Relaxed structures from a DFT study of gaseous ZnMe(nPr); name: methyl(propyl)zinc

They can include metastable forms and fragments. An ion may have rearranged or come apart. Learned potentials proposed many of the starting structures.

The neutral form of ZnMe(nPr) (4 C, 10 H and 1 Zn atoms, singlet), relaxed in ωB97X-D3(BJ):
15
pbc="F F F"
Zn -1.251 -0.465 0.028
C -2.997 0.207 -0.505
H -2.906 1.053 -1.207
H -3.575 0.561 0.365
H -3.596 -0.573 -1.005
C 1.675 1.086 0.147
C 1.686 -0.423 -0.1
C 0.502 -1.15 0.558
H 2.552 1.584 -0.295
H 1.67 1.309 1.227
H 0.774 1.557 -0.289
H 1.684 -0.609 -1.19
H 2.643 -0.836 0.269
H 0.587 -1.068 1.658
H 0.551 -2.232 0.339

The cation of ZnMe(nPr) (4 C, 10 H and 1 Zn atoms, charge +1, doublet), relaxed in ωB97X-D3(BJ):
15
pbc="F F F"
Zn 0.924 -0.848 0.256
C 2.155 -1.176 1.739
H 1.653 -1.86 2.438
H 2.37 -0.206 2.209
H 3.063 -1.628 1.316
C -0.996 1.608 -0.193
C -1.489 0.298 -0.809
C -0.431 -0.575 -1.392
H -0.418 1.429 0.734
H -1.842 2.25 0.088
H -0.36 2.173 -0.893
H -2.144 0.527 -1.684
H -2.14 -0.267 -0.122
H -0.673 -1.619 -1.642
H 0.327 -0.109 -2.045
